Relaxed structures from a DFT study of tBuCOOH adsorbed on TiN(111), with a full layer of O in the places of the next N

They can include metastable forms and reference structures, such as a clean host or a free molecule. Learned potentials proposed many of the starting structures, and made any amorphous part.

A slab (C5H10N36O26Ti48), relaxed in r2SCAN+rVV10 with the first 48 atoms held:
125
Lattice="10.3475 0 0 -5.1737 8.9612 0 0 0 30" pbc="T T F"
O 1.725 0 5
O 6.898 0 5
O -0.862 1.494 5
O 4.311 1.494 5
O 1.725 2.987 5
O 6.898 2.987 5
O -0.862 4.481 5
O 4.311 4.481 5
O -3.449 5.974 5
O 1.725 5.974 5
O -0.862 7.468 5
O 4.311 7.468 5
Ti 3.449 0 5.95
Ti 8.623 0 5.95
Ti 0.862 1.494 5.95
Ti 6.036 1.494 5.95
Ti -1.725 2.987 5.95
Ti 3.449 2.987 5.95
Ti 0.862 4.481 5.95
Ti 6.036 4.481 5.95
Ti -1.725 5.974 5.95
Ti 3.449 5.974 5.95
Ti -4.311 7.468 5.95
Ti 0.862 7.468 5.95
N 0 0 7.17
N 5.174 0 7.17
N 2.587 1.494 7.17
N 7.761 1.494 7.17
N 0 2.987 7.17
N 5.174 2.987 7.17
N -2.587 4.481 7.17
N 2.587 4.481 7.17
N 0 5.974 7.17
N 5.174 5.974 7.17
N -2.587 7.468 7.17
N 2.587 7.468 7.17
Ti 1.725 0 8.389
Ti 6.898 0 8.389
Ti -0.862 1.494 8.389
Ti 4.311 1.494 8.389
Ti 1.725 2.987 8.389
Ti 6.898 2.987 8.389
Ti -0.862 4.481 8.389
Ti 4.311 4.481 8.389
Ti -3.449 5.974 8.389
Ti 1.725 5.974 8.389
Ti -0.862 7.468 8.389
Ti 4.311 7.468 8.389
N 8.622 0.004 9.617
N 0.868 1.482 9.598
N 6.043 1.509 9.598
N -1.725 2.995 9.615
N 3.448 2.988 9.617
N 0.861 4.486 9.614
N 6.042 4.484 9.615
N -1.717 5.974 9.607
N 3.434 5.975 9.598
N -4.305 7.467 9.615
N 0.859 7.464 9.616
N -1.725 8.953 9.616
Ti 5.194 0.037 10.771
Ti 2.579 1.47 10.824
Ti 7.753 1.525 10.832
Ti 0.021 2.956 10.774
Ti 5.196 3.001 10.837
Ti 2.578 4.498 10.841
Ti 5.132 5.975 10.779
Ti 2.58 7.454 10.835
Ti -5.155 8.953 10.834
Ti -2.567 4.531 10.88
Ti -0.034 5.978 10.892
Ti -2.563 7.421 10.871
N 1.728 0.013 12.047
N -0.833 4.43 12.016
N 6.842 5.976 12.011
N -0.834 7.522 12.014
N 6.896 0.01 12.06
N -0.851 1.489 12.06
N 4.324 1.501 12.055
N 1.725 2.98 12.063
N 6.903 2.98 12.054
N 4.307 4.488 12.067
N 1.712 5.976 12.06
N 4.305 7.465 12.065
Ti -1.705 3.039 13.219
Ti 0.82 4.498 13.235
Ti 6.088 4.481 13.188
Ti -4.261 7.475 13.176
Ti 0.822 7.466 13.232
Ti -1.698 8.928 13.208
Ti 3.369 5.984 13.281
Ti 8.638 0.005 13.363
Ti 0.864 1.527 13.358
Ti 6.037 1.486 13.366
Ti 3.452 3.003 13.356
O 0.002 0.004 14.225
O 5.168 0.007 14.242
O 2.586 1.499 14.22
O 7.758 1.48 14.223
O -0.005 2.985 14.244
O 5.168 2.978 14.227
O 2.593 4.467 14.232
O 2.596 7.487 14.231
O 5.185 5.976 14.349
O -2.59 7.475 14.329
O 7.758 4.476 14.358
O 0.011 5.974 14.394
Ti -1.736 5.986 14.93
H 5.396 6.017 15.317
O -1.938 6.211 16.778
O 6.177 6.314 16.766
H 1.882 0.327 16.859
H -1.587 8.888 17.13
C -3.1 6.664 17.243
C 2.615 0.039 17.615
H 2.688 0.845 18.347
C -2.982 7.704 18.339
H 5.255 8.21 18.291
H -0.941 7.179 18.887
C -4.336 7.903 19.012
C -1.915 7.302 19.359
H 5.67 6.983 19.489
H -4.249 8.676 19.777
H -2.178 6.366 19.857
H -1.836 8.08 20.12

A slab (C5H10N36O26Ti48), relaxed in r2SCAN+rVV10 with the first 48 atoms held:
125
Lattice="10.3475 0 0 -5.1737 8.9612 0 0 0 30" pbc="T T F"
O 1.725 0 5
O 6.898 0 5
O -0.862 1.494 5
O 4.311 1.494 5
O 1.725 2.987 5
O 6.898 2.987 5
O -0.862 4.481 5
O 4.311 4.481 5
O -3.449 5.974 5
O 1.725 5.974 5
O -0.862 7.468 5
O 4.311 7.468 5
Ti 3.449 0 5.95
Ti 8.623 0 5.95
Ti 0.862 1.494 5.95
Ti 6.036 1.494 5.95
Ti -1.725 2.987 5.95
Ti 3.449 2.987 5.95
Ti 0.862 4.481 5.95
Ti 6.036 4.481 5.95
Ti -1.725 5.974 5.95
Ti 3.449 5.974 5.95
Ti -4.311 7.468 5.95
Ti 0.862 7.468 5.95
N 0 0 7.17
N 5.174 0 7.17
N 2.587 1.494 7.17
N 7.761 1.494 7.17
N 0 2.987 7.17
N 5.174 2.987 7.17
N -2.587 4.481 7.17
N 2.587 4.481 7.17
N 0 5.974 7.17
N 5.174 5.974 7.17
N -2.587 7.468 7.17
N 2.587 7.468 7.17
Ti 1.725 0 8.389
Ti 6.898 0 8.389
Ti -0.862 1.494 8.389
Ti 4.311 1.494 8.389
Ti 1.725 2.987 8.389
Ti 6.898 2.987 8.389
Ti -0.862 4.481 8.389
Ti 4.311 4.481 8.389
Ti -3.449 5.974 8.389
Ti 1.725 5.974 8.389
Ti -0.862 7.468 8.389
Ti 4.311 7.468 8.389
N 8.628 0.002 9.614
N 0.861 1.488 9.616
N 6.037 1.492 9.616
N -1.716 2.975 9.598
N 3.458 3 9.598
N 0.865 4.482 9.617
N 6.037 4.488 9.614
N -1.728 5.98 9.616
N 3.456 5.978 9.614
N -4.314 7.475 9.607
N 0.848 7.467 9.599
N -1.731 8.957 9.617
Ti 2.609 1.529 10.772
Ti 7.779 1.496 10.841
Ti -0.008 2.973 10.834
Ti 5.175 3.013 10.832
Ti -2.564 4.446 10.779
Ti 2.617 4.488 10.828
Ti -0.017 5.987 10.838
Ti 2.549 7.47 10.773
Ti -0.018 8.943 10.828
Ti 5.207 6.017 10.877
Ti -2.638 7.465 10.875
Ti -5.154 8.933 10.892
N 1.758 0.05 12.017
N 4.302 4.48 12.049
N -3.417 5.928 12.011
N 4.253 7.469 12.013
N -0.854 1.484 12.06
N 4.311 1.507 12.056
N 1.734 2.991 12.059
N 6.907 2.985 12.064
N -0.863 4.475 12.068
N 1.714 5.982 12.059
N -0.854 7.477 12.052
N 1.719 8.957 12.065
Ti 3.404 0.001 13.219
Ti 0.881 1.457 13.232
Ti 6.015 4.52 13.173
Ti -1.746 6.028 13.191
Ti 3.477 6.018 13.208
Ti 3.485 8.934 13.235
Ti -1.673 2.924 13.281
Ti 6.049 1.506 13.357
Ti 3.443 2.981 13.362
Ti 0.86 4.496 13.362
Ti 0.887 7.489 13.363
O 5.181 0.006 14.22
O 2.594 1.496 14.241
O 7.745 1.494 14.232
O 0.013 3.004 14.231
O 5.168 2.983 14.228
O 2.581 4.472 14.223
O 0.007 5.975 14.223
O 2.59 7.46 14.245
O -2.591 4.492 14.349
O 5.174 5.972 14.328
O -0.001 0.012 14.394
O -2.575 7.471 14.358
Ti 6.038 7.455 14.93
H 7.609 4.649 15.318
O 6.946 5.162 16.767
O 5.948 7.162 16.776
H 3.847 4.583 16.854
C 6.117 5.926 17.241
H 3.444 6.277 17.184
C 3.789 5.345 17.634
H 5.654 3.419 18.22
C 5.15 5.528 18.338
H 3.051 5.025 18.372
C 5.593 4.21 18.966
H 4.717 7.572 18.952
H 6.574 4.307 19.435
C 5.051 6.633 19.392
H 4.872 3.915 19.73
H 6.014 6.802 19.879
H 4.332 6.334 20.157

A slab (C5H10N36O26Ti48), relaxed in r2SCAN+rVV10 with the first 48 atoms held:
125
Lattice="10.3475 0 0 -5.1737 8.9612 0 0 0 30" pbc="T T F"
O 1.725 0 5
O 6.898 0 5
O -0.862 1.494 5
O 4.311 1.494 5
O 1.725 2.987 5
O 6.898 2.987 5
O -0.862 4.481 5
O 4.311 4.481 5
O -3.449 5.974 5
O 1.725 5.974 5
O -0.862 7.468 5
O 4.311 7.468 5
Ti 3.449 0 5.95
Ti 8.623 0 5.95
Ti 0.862 1.494 5.95
Ti 6.036 1.494 5.95
Ti -1.725 2.987 5.95
Ti 3.449 2.987 5.95
Ti 0.862 4.481 5.95
Ti 6.036 4.481 5.95
Ti -1.725 5.974 5.95
Ti 3.449 5.974 5.95
Ti -4.311 7.468 5.95
Ti 0.862 7.468 5.95
N 0 0 7.17
N 5.174 0 7.17
N 2.587 1.494 7.17
N 7.761 1.494 7.17
N 0 2.987 7.17
N 5.174 2.987 7.17
N -2.587 4.481 7.17
N 2.587 4.481 7.17
N 0 5.974 7.17
N 5.174 5.974 7.17
N -2.587 7.468 7.17
N 2.587 7.468 7.17
Ti 1.725 0 8.389
Ti 6.898 0 8.389
Ti -0.862 1.494 8.389
Ti 4.311 1.494 8.389
Ti 1.725 2.987 8.389
Ti 6.898 2.987 8.389
Ti -0.862 4.481 8.389
Ti 4.311 4.481 8.389
Ti -3.449 5.974 8.389
Ti 1.725 5.974 8.389
Ti -0.862 7.468 8.389
Ti 4.311 7.468 8.389
N 3.45 0.001 9.61
N 8.625 0.001 9.61
N 0.862 1.495 9.607
N 6.037 1.496 9.608
N -1.724 2.99 9.61
N 3.449 2.988 9.608
N 0.862 4.483 9.61
N 6.037 4.482 9.611
N -1.724 5.976 9.61
N 3.45 5.975 9.608
N -4.309 7.468 9.609
N 0.864 7.469 9.609
Ti 0.006 0.002 10.821
Ti 5.177 0.004 10.816
Ti 2.585 1.498 10.821
Ti 7.761 1.495 10.813
Ti 0.002 2.988 10.818
Ti 5.171 2.986 10.816
Ti -2.583 4.487 10.822
Ti 2.59 4.483 10.818
Ti -0.001 5.98 10.823
Ti 5.174 5.979 10.82
Ti -2.585 7.469 10.824
Ti 2.59 7.467 10.819
N 1.723 0.004 12.057
N 6.899 0.004 12.056
N -0.862 1.497 12.058
N 4.316 1.5 12.055
N 1.727 2.989 12.058
N 6.898 2.986 12.055
N -0.864 4.485 12.063
N 4.313 4.482 12.058
N -3.444 5.977 12.065
N 1.727 5.978 12.056
N -0.862 7.464 12.062
N 4.313 7.47 12.058
Ti 3.458 0.015 13.27
Ti 8.635 0.009 13.296
Ti 0.878 1.5 13.308
Ti 6.041 1.506 13.313
Ti -1.71 2.995 13.313
Ti 3.45 3.001 13.304
Ti 0.869 4.49 13.285
Ti 6.035 4.499 13.303
Ti -1.721 5.984 13.338
Ti 3.451 5.988 13.302
Ti -4.306 7.479 13.293
Ti 0.865 7.485 13.302
O 0.001 0.005 14.231
O 5.178 0.007 14.223
O 2.588 1.496 14.232
O 7.759 1.495 14.224
O 0 2.984 14.227
O 5.174 2.986 14.225
O 2.588 4.485 14.231
O 7.75 4.464 14.204
O 0.009 5.98 14.228
O 5.17 5.973 14.227
O -2.582 7.479 14.246
O 2.588 7.471 14.225
H -1.827 7.688 16.342
H 1.77 6.286 16.359
O -1.759 5.46 16.674
H 0.678 4.029 16.786
O -1.025 7.562 16.876
C -0.924 6.231 17.084
C 1.543 6.582 17.384
H 1.417 7.664 17.409
C 0.5 4.343 17.817
C 0.299 5.853 17.901
H 2.4 6.316 18.006
H -0.376 3.806 18.18
H 1.365 4.056 18.418
C 0.013 6.274 19.352
H -0.123 7.353 19.428
H -0.882 5.78 19.735
H 0.857 5.986 19.982

A slab (C5H10N36O26Ti48), relaxed in r2SCAN+rVV10 with the first 48 atoms held:
125
Lattice="10.3475 0 0 -5.1737 8.9612 0 0 0 30" pbc="T T F"
O 1.725 0 5
O 6.898 0 5
O -0.862 1.494 5
O 4.311 1.494 5
O 1.725 2.987 5
O 6.898 2.987 5
O -0.862 4.481 5
O 4.311 4.481 5
O -3.449 5.974 5
O 1.725 5.974 5
O -0.862 7.468 5
O 4.311 7.468 5
Ti 3.449 0 5.95
Ti 8.623 0 5.95
Ti 0.862 1.494 5.95
Ti 6.036 1.494 5.95
Ti -1.725 2.987 5.95
Ti 3.449 2.987 5.95
Ti 0.862 4.481 5.95
Ti 6.036 4.481 5.95
Ti -1.725 5.974 5.95
Ti 3.449 5.974 5.95
Ti -4.311 7.468 5.95
Ti 0.862 7.468 5.95
N 0 0 7.17
N 5.174 0 7.17
N 2.587 1.494 7.17
N 7.761 1.494 7.17
N 0 2.987 7.17
N 5.174 2.987 7.17
N -2.587 4.481 7.17
N 2.587 4.481 7.17
N 0 5.974 7.17
N 5.174 5.974 7.17
N -2.587 7.468 7.17
N 2.587 7.468 7.17
Ti 1.725 0 8.389
Ti 6.898 0 8.389
Ti -0.862 1.494 8.389
Ti 4.311 1.494 8.389
Ti 1.725 2.987 8.389
Ti 6.898 2.987 8.389
Ti -0.862 4.481 8.389
Ti 4.311 4.481 8.389
Ti -3.449 5.974 8.389
Ti 1.725 5.974 8.389
Ti -0.862 7.468 8.389
Ti 4.311 7.468 8.389
N 8.629 -0.001 9.615
N 0.862 1.486 9.616
N 6.034 1.498 9.617
N -1.719 2.976 9.598
N 3.457 3.003 9.599
N 0.862 4.481 9.616
N 6.035 4.489 9.615
N -1.726 5.98 9.614
N 3.455 5.978 9.615
N -4.304 7.468 9.607
N 0.847 7.468 9.598
N -1.728 8.958 9.616
Ti 2.608 1.531 10.771
Ti 7.78 1.486 10.833
Ti -0.007 2.964 10.824
Ti 5.166 3.019 10.832
Ti -2.566 4.45 10.774
Ti 2.609 4.495 10.837
Ti -0.009 5.992 10.841
Ti 2.545 7.469 10.779
Ti -0.007 8.948 10.835
Ti 5.193 6.024 10.881
Ti -2.621 7.472 10.892
Ti 5.197 8.915 10.87
N 1.753 0.054 12.014
N -0.859 1.506 12.046
N -3.42 5.924 12.017
N 4.255 7.47 12.011
N 4.309 1.504 12.06
N 1.737 2.995 12.055
N 6.909 2.983 12.06
N -0.862 4.474 12.063
N 4.316 4.474 12.055
N 1.72 5.982 12.067
N -0.875 7.47 12.06
N 1.718 8.959 12.065
Ti 8.673 0.008 13.175
Ti 0.89 1.46 13.207
Ti 6.056 4.533 13.219
Ti -1.767 5.992 13.236
Ti 3.501 5.975 13.189
Ti -1.765 8.959 13.232
Ti 0.782 7.478 13.281
Ti 6.051 1.498 13.364
Ti -1.723 3.021 13.357
Ti 3.45 2.98 13.366
Ti 0.865 4.497 13.355
O 5.183 0.019 14.231
O 2.581 1.5 14.242
O 7.763 1.498 14.225
O -0.001 2.993 14.219
O 5.172 2.974 14.223
O 2.581 4.471 14.227
O 7.755 4.479 14.244
O 0.006 5.96 14.232
O -0.002 0.007 14.326
O 2.598 7.471 14.349
O 5.171 5.97 14.358
O -2.575 7.468 14.395
Ti 6.024 7.481 14.931
H 2.805 7.52 15.318
H -0.51 1.874 16.74
O 5.807 7.717 16.774
O 3.576 7.857 16.765
H 1.149 1.369 17.105
C 4.654 8.209 17.224
C 0.166 1.562 17.538
H 7.905 0.973 18.119
H 0.259 2.386 18.248
C 9.97 0.324 18.281
C 8.605 0.639 18.885
H -3.58 8.633 18.937
H 3.003 8.723 19.374
C -4.56 8.845 19.362
H 8.713 1.431 19.628
H 5.434 7.953 19.882
H 0.72 0.685 20.096

A slab (C5H10N36O26Ti48), relaxed in r2SCAN+rVV10 with the first 48 atoms held:
125
Lattice="10.3475 0 0 -5.1737 8.9612 0 0 0 30" pbc="T T F"
O 1.725 0 5
O 6.898 0 5
O -0.862 1.494 5
O 4.311 1.494 5
O 1.725 2.987 5
O 6.898 2.987 5
O -0.862 4.481 5
O 4.311 4.481 5
O -3.449 5.974 5
O 1.725 5.974 5
O -0.862 7.468 5
O 4.311 7.468 5
Ti 3.449 0 5.95
Ti 8.623 0 5.95
Ti 0.862 1.494 5.95
Ti 6.036 1.494 5.95
Ti -1.725 2.987 5.95
Ti 3.449 2.987 5.95
Ti 0.862 4.481 5.95
Ti 6.036 4.481 5.95
Ti -1.725 5.974 5.95
Ti 3.449 5.974 5.95
Ti -4.311 7.468 5.95
Ti 0.862 7.468 5.95
N 0 0 7.17
N 5.174 0 7.17
N 2.587 1.494 7.17
N 7.761 1.494 7.17
N 0 2.987 7.17
N 5.174 2.987 7.17
N -2.587 4.481 7.17
N 2.587 4.481 7.17
N 0 5.974 7.17
N 5.174 5.974 7.17
N -2.587 7.468 7.17
N 2.587 7.468 7.17
Ti 1.725 0 8.389
Ti 6.898 0 8.389
Ti -0.862 1.494 8.389
Ti 4.311 1.494 8.389
Ti 1.725 2.987 8.389
Ti 6.898 2.987 8.389
Ti -0.862 4.481 8.389
Ti 4.311 4.481 8.389
Ti -3.449 5.974 8.389
Ti 1.725 5.974 8.389
Ti -0.862 7.468 8.389
Ti 4.311 7.468 8.389
N 8.628 0.002 9.614
N 0.861 1.489 9.616
N 6.037 1.493 9.617
N -1.717 2.975 9.598
N 3.459 3.002 9.599
N 0.867 4.482 9.617
N 6.036 4.488 9.615
N -1.728 5.979 9.615
N 3.457 5.978 9.615
N -4.315 7.475 9.607
N 0.85 7.467 9.598
N -1.731 8.957 9.616
Ti 2.608 1.53 10.771
Ti 7.78 1.495 10.84
Ti -0.008 2.975 10.835
Ti 5.175 3.014 10.837
Ti -2.565 4.445 10.779
Ti 2.618 4.49 10.832
Ti -0.017 5.987 10.834
Ti 2.549 7.47 10.774
Ti -0.016 8.943 10.824
Ti 5.207 6.016 10.881
Ti -2.639 7.465 10.871
Ti -5.153 8.933 10.892
N 1.757 0.051 12.014
N -3.419 5.926 12.012
N -0.853 7.477 12.047
N 4.253 7.468 12.016
N -0.855 1.484 12.059
N 4.311 1.508 12.055
N 1.734 2.99 12.06
N 6.907 2.987 12.067
N -0.861 4.474 12.065
N 4.303 4.481 12.054
N 1.715 5.982 12.06
N 1.718 8.958 12.063
Ti 3.406 0.007 13.208
Ti 0.881 1.458 13.231
Ti 6.01 4.526 13.188
Ti -1.743 6.022 13.177
Ti 3.484 6.017 13.219
Ti 3.485 8.934 13.235
Ti -1.676 2.923 13.281
Ti 6.048 1.504 13.355
Ti 3.442 2.984 13.366
Ti 0.858 4.496 13.363
Ti 0.889 7.487 13.358
O 5.179 0.002 14.22
O 2.595 1.492 14.242
O 7.745 1.492 14.232
O 0.012 3.005 14.231
O 5.168 2.978 14.227
O 2.576 4.472 14.223
O 0.002 5.978 14.225
O 2.587 7.462 14.244
O -2.591 4.492 14.349
O -2.579 7.469 14.329
O -0.006 0.011 14.393
O 5.171 5.97 14.358
Ti -4.296 7.465 14.929
H -2.662 4.694 15.318
O -2.802 5.522 16.768
O -4.001 7.407 16.777
H -0.624 7.677 16.876
H 3.391 0.039 17.096
C -3.033 6.624 17.246
C -1.235 8.207 17.61
C -2.191 7.243 18.344
H -0.57 8.669 18.342
H -0.751 5.618 18.359
H -3.616 8.815 18.833
C -1.39 6.157 19.057
C -3.062 8.021 19.332
H -2.05 5.435 19.54
H -0.762 6.616 19.822
H -3.775 7.364 19.833
H -2.423 8.471 20.094

A slab (C5H10N36O26Ti48), relaxed in r2SCAN+rVV10 with the first 48 atoms held:
125
Lattice="10.3475 0 0 -5.1737 8.9612 0 0 0 30" pbc="T T F"
O 1.725 0 5
O 6.898 0 5
O -0.862 1.494 5
O 4.311 1.494 5
O 1.725 2.987 5
O 6.898 2.987 5
O -0.862 4.481 5
O 4.311 4.481 5
O -3.449 5.974 5
O 1.725 5.974 5
O -0.862 7.468 5
O 4.311 7.468 5
Ti 3.449 0 5.95
Ti 8.623 0 5.95
Ti 0.862 1.494 5.95
Ti 6.036 1.494 5.95
Ti -1.725 2.987 5.95
Ti 3.449 2.987 5.95
Ti 0.862 4.481 5.95
Ti 6.036 4.481 5.95
Ti -1.725 5.974 5.95
Ti 3.449 5.974 5.95
Ti -4.311 7.468 5.95
Ti 0.862 7.468 5.95
N 0 0 7.17
N 5.174 0 7.17
N 2.587 1.494 7.17
N 7.761 1.494 7.17
N 0 2.987 7.17
N 5.174 2.987 7.17
N -2.587 4.481 7.17
N 2.587 4.481 7.17
N 0 5.974 7.17
N 5.174 5.974 7.17
N -2.587 7.468 7.17
N 2.587 7.468 7.17
Ti 1.725 0 8.389
Ti 6.898 0 8.389
Ti -0.862 1.494 8.389
Ti 4.311 1.494 8.389
Ti 1.725 2.987 8.389
Ti 6.898 2.987 8.389
Ti -0.862 4.481 8.389
Ti 4.311 4.481 8.389
Ti -3.449 5.974 8.389
Ti 1.725 5.974 8.389
Ti -0.862 7.468 8.389
Ti 4.311 7.468 8.389
N 8.628 0.002 9.614
N 0.861 1.488 9.616
N 6.037 1.492 9.617
N -1.717 2.975 9.598
N 3.459 3.001 9.598
N 0.866 4.482 9.617
N 6.037 4.488 9.615
N -1.728 5.98 9.615
N 3.456 5.978 9.614
N -4.314 7.475 9.607
N 0.849 7.467 9.599
N -1.731 8.957 9.617
Ti 2.609 1.529 10.772
Ti 7.78 1.495 10.84
Ti -0.008 2.973 10.834
Ti 5.175 3.014 10.835
Ti -2.564 4.446 10.78
Ti 2.618 4.488 10.83
Ti -0.017 5.987 10.836
Ti 2.549 7.47 10.774
Ti -0.017 8.943 10.827
Ti 5.207 6.017 10.879
Ti -2.639 7.465 10.873
Ti -5.154 8.933 10.891
N 1.758 0.05 12.016
N -3.418 5.928 12.013
N 4.252 7.467 12.014
N -0.854 1.484 12.059
N 4.311 1.507 12.056
N 1.734 2.99 12.059
N 6.907 2.986 12.065
N -0.862 4.475 12.067
N 4.302 4.48 12.052
N 1.715 5.982 12.06
N -0.854 7.477 12.05
N 1.719 8.957 12.064
Ti 3.405 0.003 13.216
Ti 0.882 1.456 13.23
Ti 6.012 4.523 13.18
Ti -1.746 6.027 13.185
Ti 3.48 6.017 13.214
Ti 3.485 8.932 13.233
Ti -1.674 2.922 13.281
Ti 6.049 1.505 13.354
Ti 3.443 2.983 13.366
Ti 0.859 4.495 13.36
Ti 0.888 7.487 13.363
O 5.181 0.004 14.22
O 2.594 1.494 14.241
O 7.746 1.492 14.232
O 0.013 3.003 14.23
O 5.169 2.979 14.226
O 2.578 4.471 14.222
O 0.004 5.976 14.223
O 2.588 7.461 14.243
O -2.591 4.49 14.346
O 5.172 5.97 14.349
O 0.002 0.003 14.389
O -2.577 7.471 14.355
Ti -4.303 7.456 14.938
H 7.634 4.687 15.308
O 7.175 5.398 16.758
O 6.067 7.335 16.822
C 6.603 6.272 17.399
H 4.493 5.231 18.747
H 4.397 7 18.81
C 6.433 6.22 18.906
H 6.761 4.078 19.042
H -3.866 8.388 19.128
H -2.123 5.038 19.242
C 4.926 6.128 19.195
H -2.282 7.613 19.291
C 7.158 5 19.465
C -3.346 7.511 19.511
H 4.772 6.076 20.275
H 7.031 4.969 20.549
H -3.467 7.481 20.596

A slab (C5H10N36O26Ti48), relaxed in r2SCAN+rVV10 with the first 48 atoms held:
125
Lattice="10.3475 0 0 -5.1737 8.9612 0 0 0 30" pbc="T T F"
O 1.725 0 5
O 6.898 0 5
O -0.862 1.494 5
O 4.311 1.494 5
O 1.725 2.987 5
O 6.898 2.987 5
O -0.862 4.481 5
O 4.311 4.481 5
O -3.449 5.974 5
O 1.725 5.974 5
O -0.862 7.468 5
O 4.311 7.468 5
Ti 3.449 0 5.95
Ti 8.623 0 5.95
Ti 0.862 1.494 5.95
Ti 6.036 1.494 5.95
Ti -1.725 2.987 5.95
Ti 3.449 2.987 5.95
Ti 0.862 4.481 5.95
Ti 6.036 4.481 5.95
Ti -1.725 5.974 5.95
Ti 3.449 5.974 5.95
Ti -4.311 7.468 5.95
Ti 0.862 7.468 5.95
N 0 0 7.17
N 5.174 0 7.17
N 2.587 1.494 7.17
N 7.761 1.494 7.17
N 0 2.987 7.17
N 5.174 2.987 7.17
N -2.587 4.481 7.17
N 2.587 4.481 7.17
N 0 5.974 7.17
N 5.174 5.974 7.17
N -2.587 7.468 7.17
N 2.587 7.468 7.17
Ti 1.725 0 8.389
Ti 6.898 0 8.389
Ti -0.862 1.494 8.389
Ti 4.311 1.494 8.389
Ti 1.725 2.987 8.389
Ti 6.898 2.987 8.389
Ti -0.862 4.481 8.389
Ti 4.311 4.481 8.389
Ti -3.449 5.974 8.389
Ti 1.725 5.974 8.389
Ti -0.862 7.468 8.389
Ti 4.311 7.468 8.389
N 8.628 0.001 9.614
N 0.861 1.488 9.615
N 6.038 1.497 9.617
N -1.718 2.977 9.595
N 3.457 3.001 9.594
N 0.865 4.483 9.617
N 6.035 4.488 9.617
N -1.727 5.979 9.614
N 3.456 5.976 9.616
N -4.312 7.467 9.606
N 0.851 7.468 9.594
N -1.73 8.958 9.614
Ti 2.608 1.532 10.782
Ti 7.783 1.498 10.832
Ti -0.012 2.972 10.826
Ti 5.161 3.01 10.832
Ti -2.566 4.447 10.79
Ti 2.613 4.482 10.83
Ti -0.007 5.996 10.829
Ti 2.548 7.468 10.787
Ti -0.007 8.943 10.818
Ti 5.202 6.02 10.886
Ti -2.638 7.469 10.873
Ti -5.145 8.92 10.874
N 1.746 0.035 12.023
N 4.313 1.51 12.05
N -3.427 5.944 12.033
N -0.852 7.468 12.048
N 4.265 7.469 12.024
N -0.866 1.502 12.055
N 1.738 2.992 12.055
N 6.909 2.986 12.061
N -0.859 4.469 12.059
N 4.311 4.479 12.064
N 1.718 5.981 12.059
N 1.714 8.958 12.058
Ti 3.427 0.026 13.174
Ti 0.89 1.473 13.201
Ti 6.061 4.513 13.214
Ti -1.747 5.965 13.194
Ti 3.466 6.009 13.213
Ti 3.468 8.935 13.203
Ti 6.049 1.502 13.327
Ti 0.863 4.497 13.324
Ti -1.716 3.002 13.377
Ti 3.452 2.997 13.377
Ti 0.881 7.483 13.367
O 2.592 1.492 14.246
O 7.757 1.503 14.228
O 0 2.993 14.231
O 5.165 2.97 14.234
O -2.58 4.479 14.246
O 2.578 4.465 14.236
O 0.009 5.982 14.231
O 2.583 7.47 14.243
O 0.001 8.957 14.23
O 10.329 0.025 14.353
O 5.156 5.954 14.401
O -2.505 7.472 14.398
Ti -4.304 7.477 14.772
H -1.846 7.893 15.891
O -4.017 7.849 16.694
O -1.844 8.372 16.775
H 2.185 2.123 16.916
H 0.503 1.586 17.031
C -3.052 8.47 17.219
C 1.417 1.76 17.6
C 1.878 0.476 18.338
H 1.222 2.529 18.35
H 3.939 1.158 18.487
H 5.018 8.744 18.685
C 3.156 0.753 19.127
C -4.415 8.926 19.247
H -1.64 8.808 19.602
H -4.125 8.001 19.749
H 2.935 1.482 19.907
H 0.554 0.717 20.009
